Relaxed surfaces of Y3AlO6 (R-3)

Miller indices refer to the conventional cell with roughly a = 9.3 Å, c = 10.7 Å. A slab's termination, or an adsorbate's site, needn't be the most stable one. Unless it was free, the lattice is the bulk crystal's, which may come from another functional.

A (21-31) slab (8 Al, 48 O and 24 Y atoms), relaxed in r2SCAN with the first 32 atoms held:
80
Lattice="6.3968 0 0 -0.8541 14.0207 0 0 0 26.8561" pbc="T T F"
Y 2.853 10.702 11.406
Y 0.605 13.236 11.389
Al 2.629 6.807 11.564
Y 4.653 0.377 11.739
Y 2.405 2.912 11.722
O 0.168 3.152 11.926
Y 5.5 5.163 11.892
O 3.181 4.964 12.017
O 0.759 6.604 12.172
O 0.989 11.319 12.521
O 2.54 0.745 12.569
O 5.151 12.837 12.651
Al 5.543 10.972 13.019
O -0.462 9.108 13.387
O 3.003 7.179 13.469
O 3.699 10.626 13.517
O 4.783 1.32 13.866
O 2.361 2.96 14.021
Y 0.043 2.761 14.146
O 5.375 4.772 14.112
Y 3.137 5.012 14.315
Y 0.89 7.547 14.299
Al 2.914 1.117 14.474
Y 4.083 8.708 14.648
Y 1.836 11.243 14.632
O -0.402 11.483 14.836
Y 4.93 13.494 14.801
O 2.612 13.295 14.927
O 1.044 0.914 15.081
O 1.274 5.629 15.431
O 1.971 9.076 15.478
O 5.435 7.147 15.56
O 3.614 7.711 7.684
O 3.173 4.307 7.787
O 2.696 0.246 8.152
O 4.26 12.822 8.225
Y 0.406 0.177 8.342
O 5.771 2.13 8.275
Y 3.6 2.249 8.455
Y 1.217 4.7 8.562
Y 4.142 6.063 8.811
Y 2.126 8.675 8.803
Al 2.511 12.647 8.853
O -0.024 8.98 9.006
O 2.924 10.735 9.048
Y 5.247 10.864 8.975
O 0.554 12.285 9.198
O 1.589 2.906 9.618
O 5.739 4.54 9.679
O 2.105 6.311 9.676
Al 6.123 2.613 10.11
O 0.124 0.75 10.446
O 4.286 2.277 10.552
O 2.716 12.867 10.648
O 4.461 7.007 10.889
O 2.12 8.628 11.042
O 5.088 10.491 11.135
Y -0.243 8.449 11.206
Al 5.804 5.281 15.969
O 3.335 1.529 16.323
O -0.194 3.42 16.266
O 3.977 4.963 16.397
O 4.174 9.618 16.822
O 4.74 13.131 16.91
O 1.82 11.252 16.966
Al 2.248 9.285 17.244
Y 2.556 13.315 17.203
Y 1.264 2.008 17.251
Y -0.534 11.037 17.355
Y 4.406 2.966 17.548
Y 2.048 5.636 17.564
O -0.141 5.8 17.72
Y 5.204 7.724 17.717
O 0.508 9.088 17.848
O 2.923 7.639 17.893
O 1.659 0.06 18.176
O 2.421 3.565 18.236
O 5.689 1.349 18.42
Al 5.503 13.705 18.486
O 5.367 12.12 19.137

A (21-34) slab (12 Al, 72 O and 36 Y atoms), relaxed in r2SCAN:
120
Lattice="6.3968 0 0 0.5694 20.4888 0 0 0 26.1295" pbc="T T F"
O 4.212 10.241 7.82
O 5.563 12.454 7.844
O 1.496 20.213 7.916
Y 4.399 2.889 7.97
Y 0.214 6.53 8.048
O 2.303 6.922 8.049
O 2.357 2.287 8.08
O 5.874 4.552 8.066
Y 3.37 12.391 8.054
O 6.232 16.703 8.077
O 3.512 14.518 8.234
O 6.497 8.806 8.335
Y 2.438 9.128 8.341
Al 5.941 10.708 8.294
O 4.389 0.824 8.416
O 1.441 11.12 8.407
Y 5.777 14.617 8.431
Al 2.594 0.298 8.452
Y 1.55 18.046 8.476
O 3.62 18.996 8.534
Y 6.129 0.394 9.605
Y 4.751 17.544 9.564
O 3.854 4.142 9.739
O 5.294 6.489 9.807
O 1.077 14.159 9.818
O 2.613 16.685 9.894
Al 5.687 4.594 10.042
Y 3.079 6.241 9.994
Al 2.935 14.817 10.037
O 1.97 0.7 10.148
Y 1.966 2.948 10.128
O 5.761 10.753 10.124
O 6.092 2.728 10.162
O 3.296 12.732 10.221
O 6.626 18.729 10.155
O 1.128 5.141 10.295
O 3.145 8.544 10.285
O 4.821 15.269 10.35
Y 5.472 8.602 10.491
Y 1.176 12.016 10.562
O 4.341 18.459 11.644
O 5.142 0.308 11.718
Y 4.36 11.523 11.714
O 0.741 8.13 11.846
Y 6.459 14.926 11.767
Y 2.904 0.053 11.972
O 5.446 4.705 11.955
O 2.241 10.649 11.964
O 2.385 15.007 11.952
Al 6.161 18.917 12.031
O 2.899 2.431 12.148
Y 2.454 17.297 12.109
O 2.991 6.753 12.234
Al 2.614 8.742 12.157
O 6.222 12.72 12.201
Y 5.185 2.468 12.29
O 4.497 9.277 12.428
O 6.607 17.075 12.386
Y 0.871 5.936 12.507
O 1.608 19.369 12.47
Y 4.102 5.423 13.623
O 0.476 2.082 13.701
O 3.935 12.479 13.66
O 5.333 14.772 13.744
Y 6.185 8.891 13.84
O 1.983 4.605 13.895
O 5.718 19.127 13.929
Al 2.359 2.617 13.973
O 2.074 8.928 13.982
Y 3.088 14.55 14.021
Al 5.778 12.93 14.099
O 2.733 0.71 14.165
O 5.924 6.653 14.175
Y 2.069 11.306 14.158
O 3.157 16.84 14.177
O 4.232 3.228 14.284
O 6.228 11.05 14.411
Y 5.48 16.921 14.362
Y 1.182 20.324 14.416
O 1.201 13.388 14.486
Y 5.898 2.756 15.638
Y 4.367 19.831 15.568
O 1.828 2.815 15.845
O 3.845 6.218 15.834
O 0.722 16.578 15.779
O 2.246 19.115 15.908
O 5.609 0.606 16.006
Y 3.007 8.41 16.002
O 5.278 8.63 15.967
O 3.003 10.658 15.981
O 5.314 13.119 15.974
Y 1.894 5.117 16.136
Al 5.683 6.765 16.087
Al 2.608 17.031 16.093
O 2.93 15.163 16.235
O 6.076 4.869 16.323
O 4.466 17.688 16.312
O 1.119 7.217 16.39
Y 5.241 10.964 16.525
Y 0.791 14.304 16.566
O 1.922 12.851 17.595
O 3.533 0.238 17.722
O 0.584 10.535 17.713
Al 2.38 11.061 17.677
Y 3.993 13.801 17.654
Y 6.163 17.23 17.698
Al 5.429 0.651 17.836
Y 2.535 2.23 17.789
O 4.873 2.553 17.795
O 2.031 17.33 17.895
O 2.616 9.071 18.049
O 2.67 4.437 18.081
Y 4.759 4.828 18.081
O 5.496 6.806 18.063
O 5.708 15.144 18.052
Y 2.173 19.457 18.076
Y 0.574 8.469 18.159
O 4.047 11.635 18.214
O 0.762 1.117 18.309
O 6.376 19.393 18.285

A (11-23) slab (8 Al, 48 O and 24 Y atoms), relaxed in r2SCAN with the first 32 atoms held:
80
Lattice="6.3968 0 0 0.2847 14.5533 0 0 0 26.2729" pbc="T T F"
O 5.72 3.488 11.091
O 3.287 5.579 11.064
Y 1.175 4.76 11.455
O 5.66 13.68 11.479
O 3.181 1.226 11.612
O 4.269 11.371 11.708
Y 3.422 13.483 11.724
Y 5.5 1.356 11.808
Al 6.112 11.878 12.04
Y 6.44 7.846 12.273
Y 2.405 10.273 12.356
O 1.559 12.385 12.373
O 2.361 7.977 12.468
Y 4.368 4.443 12.626
O 6.565 10.076 12.602
O 2.255 3.624 13.017
O 6.219 5.715 12.99
O 0.759 1.117 13.256
Al 2.629 1.73 13.442
O 4.499 2.343 13.627
O 5.72 12.298 13.894
O 3.287 14.389 13.867
O 5.375 7.937 14.282
Y 1.175 13.57 14.258
O 3.181 10.036 14.415
O 3.984 5.628 14.511
Y 3.137 7.74 14.527
Y 5.5 10.167 14.611
Al 5.827 6.135 14.843
Y 6.155 2.103 15.076
Y 2.121 4.53 15.159
O 1.274 6.642 15.176
O 1.307 12.7 7.804
O 6.14 9.147 8.435
Al 2.916 13.077 8.491
O 4.227 14.247 8.481
O 3.49 11.434 8.605
O 5.601 4.898 8.678
Y 1.374 10.554 8.699
Y 3.372 4.797 8.927
O 3.495 6.987 8.858
O 4.2 2.75 8.978
Y 5.731 7.088 9.016
Y 6.327 13.716 9.217
Al 5.966 3.184 9.317
Y 2.518 1.464 9.517
O 1.501 3.607 9.477
O 0.103 1.381 9.616
Y 4.661 10.128 9.812
O 2.181 13.84 9.963
O 2.504 9.354 10.239
O 6.454 11.499 10.161
O 1.022 6.82 10.488
Al 2.898 7.494 10.584
O 4.778 8.035 10.873
O 2.058 2.199 15.244
Y 4.381 13.229 15.382
O 6.244 4.331 15.502
O 5.891 0.002 15.707
O 2.271 12.522 15.865
O 0.775 9.993 16.051
Al 2.639 10.557 16.238
O 4.518 11.199 16.429
O 3.012 8.719 16.599
O 5.396 6.512 16.917
O 3.07 4.027 17.105
Y 2.854 1.815 17.192
Y 0.938 7.844 17.222
O 5.208 2.13 17.278
Y 5.098 4.37 17.332
O 4.144 14.384 17.444
Al 5.761 0.249 17.516
Y 6.261 10.958 17.835
O 1.106 0.779 17.889
O 2.121 11.033 18.039
Y 2.256 13.175 17.981
Y 4.066 7.834 18.167
O 6.451 13.153 18.207
O 5.875 8.97 18.545
O 2.232 6.942 18.604

A (10-11) slab (8 Al, 48 O and 24 Y atoms), relaxed in r2SCAN with the first 34 atoms held:
80
Lattice="8.8428 0 0 0 9.2455 0 0 0 28.067" pbc="T T F"
Y 8.632 1.434 11.945
Y 4.21 6.056 11.945
O 6.86 2.947 11.965
O 0.593 3.588 11.952
O 2.439 7.57 11.965
O 5.014 8.21 11.952
Al 3.392 0 12.401
Al 7.813 4.623 12.401
O 1.769 1.035 12.85
O 4.345 1.676 12.837
O 6.19 5.658 12.85
O 8.766 6.299 12.837
Y 2.573 3.189 12.858
Y 6.994 7.812 12.858
O 7.563 0.584 13.743
O 3.142 5.207 13.743
Y 6.104 2.285 14.034
Y 1.683 6.908 14.034
O 7.684 3.982 14.267
O 3.262 8.605 14.267
O 2.136 3.076 15.072
O 6.557 7.699 15.072
Y 1.766 0.851 15.173
Y 6.187 5.474 15.173
O 4.847 3.66 15.307
O 0.425 8.283 15.307
Al 7.607 0 15.593
Al 3.186 4.623 15.593
O 5.946 0.962 15.879
O 1.525 5.585 15.879
Y 0.184 3.771 16.013
Y 4.606 8.394 16.013
O 8.657 1.547 16.114
O 4.236 6.169 16.114
Y 1.514 6.766 7.768
O 8.71 5.2 7.875
O 3.123 8.344 7.953
O 2.532 3.087 8.801
Y 6.67 5.521 8.821
O 6.821 7.682 8.761
Y 2.111 0.86 8.872
O 5.245 3.786 8.938
O 0.566 8.281 8.867
Al 3.64 4.484 9.425
Al 7.805 9.092 9.429
Y 0.564 3.802 9.5
O 2.051 5.608 9.481
Y 4.818 8.32 9.494
O 6.298 0.781 9.636
O 0.104 1.529 9.615
O 4.598 6.133 9.71
O 3.43 0.629 10.522
O 7.92 5.234 10.577
Y 5.194 2.304 10.66
Y 0.69 6.908 10.851
O 3.691 4.021 11.161
O 8.179 8.617 11.161
O 3.193 0.701 16.801
O 7.604 5.308 16.791
Y 4.712 2.36 17.087
Y 0.41 7.035 17.295
O 3.163 4.004 17.43
O 7.65 8.681 17.48
O 2.226 7.6 18.335
O 4.642 8.222 18.347
Y 8.162 1.452 18.409
O 6.366 3.159 18.438
Y 3.854 5.976 18.437
Al 2.94 0.021 18.484
O 0.08 3.648 18.455
Al 7.395 4.891 18.528
O 1.397 0.983 18.958
O 5.863 5.733 19.095
O 8.291 6.364 19.142
O 3.91 1.532 19.157
Y 2.162 3.07 19.176
Y 6.625 7.889 19.254
O 6.782 0.804 20.04
Y 5.355 2.589 20.237
O 3.69 4.078 20.248

A (21-31) slab (16 Al, 96 O and 48 Y atoms), relaxed in r2SCAN:
160
Lattice="12.7936 0 0 -0.8541 14.0207 0 0 0 26.9381" pbc="T T F"
O -0.521 12.089 8.114
O 9.846 13.408 8.147
O 3.357 13.638 8.068
Al 11.52 13.603 8.102
O 9.237 9.786 8.186
O 2.972 10.156 8.251
O 6.338 12.163 8.277
O 8.752 5.839 8.569
O 4.817 4.519 8.705
O 2.471 6.028 8.697
O 0.435 0.869 8.83
O 11.244 4.671 8.779
O 5.495 7.817 8.781
O 11.851 7.809 8.796
Y 6.502 5.878 8.875
Y 0.215 5.991 8.863
Y 7.189 10.286 8.876
Y 9.674 7.788 8.956
Y 3.33 8.095 8.97
Y 0.988 10.629 9.005
Y 4.194 11.937 8.982
Y 7.784 13.68 9.05
Y 2.72 0.363 9.179
Y 10.319 11.317 9.237
Y 12.107 2.786 9.431
Al 9.446 4.329 9.381
Al 3.097 4.394 9.378
O 6.878 0.778 9.549
O 9.89 2.519 9.485
Y 5.792 2.613 9.479
O 3.471 2.441 9.563
O 1.147 4.036 9.729
O 7.484 3.996 9.827
O 7.713 8.438 10.129
O 1.328 8.651 10.071
O 8.327 11.768 10.142
O 1.886 12.189 10.112
O 5.427 10.097 10.194
O 11.882 10.139 10.223
Al 5.859 8.263 10.617
Al 12.271 8.331 10.572
O 6.209 6.386 11.003
O -0.092 6.479 10.997
O 3.992 7.927 11.095
O 10.406 7.933 11.069
O 3.326 4.56 11.196
O 9.702 4.558 11.197
O 10.633 12.641 11.243
O 9.009 0.145 11.336
O 4.189 12.714 11.282
O 2.561 0.373 11.45
O 12.021 2.142 11.533
Y 0.278 0.095 11.6
Y 6.662 0.15 11.634
O 5.645 2.238 11.663
Y 9.719 2.226 11.74
Y 3.405 2.355 11.864
Y 1.203 4.925 11.916
Al 8.711 12.409 11.933
Al 2.337 12.479 11.918
Y 7.595 4.894 11.95
Y 2.114 8.575 12.188
Y 8.532 8.58 12.178
Y 5.162 10.84 12.238
Y 4.408 6.092 12.315
Y 10.821 6.105 12.292
Y 11.617 10.833 12.333
O -0.102 8.831 12.418
O 6.276 8.803 12.396
O 2.855 10.648 12.432
O 9.328 10.623 12.455
O 0.438 12.326 12.548
O 6.814 12.28 12.569
O 1.542 2.957 12.969
O 7.966 2.951 13.052
O 12.167 4.506 13.145
O 2.27 6.414 13.138
O 8.679 6.439 13.125
O 5.786 4.547 13.274
Al 12.487 2.637 13.419
Al 6.134 2.646 13.519
O 0.042 0.736 13.664
O 6.454 0.776 13.793
O 2.703 12.889 13.8
O 9.088 12.864 13.813
O 10.655 2.332 13.886
O 4.285 2.326 13.969
O 4.536 6.977 14.39
O 10.952 7.023 14.369
O 2.118 8.655 14.506
O 8.439 8.68 14.484
O 5.075 10.473 14.52
O 11.49 10.5 14.542
Y 6.15 8.47 14.605
Y 0.566 13.211 14.623
Y 6.945 13.198 14.646
Y -0.189 8.464 14.7
Y 2.859 10.728 14.75
Y 9.235 10.723 14.76
Y 4.625 0.358 15.022
Y 11.026 0.389 14.988
Al 2.636 6.824 15.02
Al 9.056 6.895 15.005
Y 2.423 2.927 15.074
Y 8.902 3.057 15.198
O 0.182 3.044 15.275
Y 11.959 5.132 15.304
Y 5.549 5.188 15.338
O 6.6 3.14 15.405
O 3.266 4.909 15.488
O 9.612 5.137 15.602
O 2.502 0.723 15.742
O 8.919 0.725 15.741
O 0.784 6.589 15.656
O 7.134 6.662 15.695
O 0.982 11.377 15.843
O 7.361 11.37 15.869
O 5.065 12.824 15.941
O 11.558 12.917 15.935
Al 11.908 11.04 16.321
Al 5.496 10.972 16.366
O -0.454 9.206 16.744
O 5.885 9.164 16.716
O 3.087 7.114 16.826
O 9.44 7.536 16.796
O 10.054 10.865 16.809
O 3.645 10.652 16.868
O 11.137 1.287 17.111
O 4.68 1.247 17.209
O 2.356 2.841 17.375
O 11.743 4.505 17.389
Y 6.514 2.497 17.507
Y 0.036 2.67 17.459
O 8.731 2.763 17.453
Al 2.73 0.889 17.56
Al 9.175 0.953 17.557
Y 7.448 7.986 17.701
Y 3.108 4.919 17.759
Y 9.983 5.623 17.888
Y 3.985 8.674 17.933
Y 0.78 7.367 17.956
Y 1.643 11.208 17.968
Y 8.093 11.515 17.982
O 5.393 4.413 18.108
Y 10.578 9.018 18.062
O 5.916 11.495 18.142
Y 4.759 13.312 18.075
Y 11.265 13.426 18.063
O 7.377 0.611 18.159
O 1.01 0.763 18.233
O -0.522 11.486 18.158
O 2.503 13.275 18.241
O 9.015 13.465 18.369
O 11.429 7.141 18.661
O 2.002 9.148 18.687
Al 6.247 5.701 18.837
O 7.921 5.895 18.791
O 5.494 7.215 18.824
O 8.529 9.517 18.752
O 1.616 5.665 18.87
